Relaxed crystal structures

InNbO3 (R-3), relaxed in HSEsol:
{"group": "R-3", "cell": {"a": 5.245, "c": 21.633}, "sites": [["In", "6c", 0, 0, 0.1161], ["Nb", "6c", 0, 0, 0.3408], ["O", "18f", 0.0029, 0.3765, 0.95]]}

Ce2InO2 (I4/mmm), relaxed in HSE06:
{"group": "I4/mmm", "cell": {"a": 4.067, "c": 13.854}, "sites": [["Ce", "4e", 0, 0, 0.3343], ["In", "2a", 0, 0, 0], ["O", "4d", 0, 0.5, 0.25]]}

AuIn3O6 (C2/m), relaxed in HSE06:
{"group": "C2/m", "cell": {"a": 5.829, "b": 9.346, "c": 5.836, "beta": 115.67}, "sites": [["Au", "2c", 0, 0, 0.5], ["In", "2a", 0, 0, 0], ["In", "4g", 0, 0.338, 0], ["O", "4i", 0.4049, 0, 0.1928], ["O", "8j", 0.9166, 0.1569, 0.229]]}
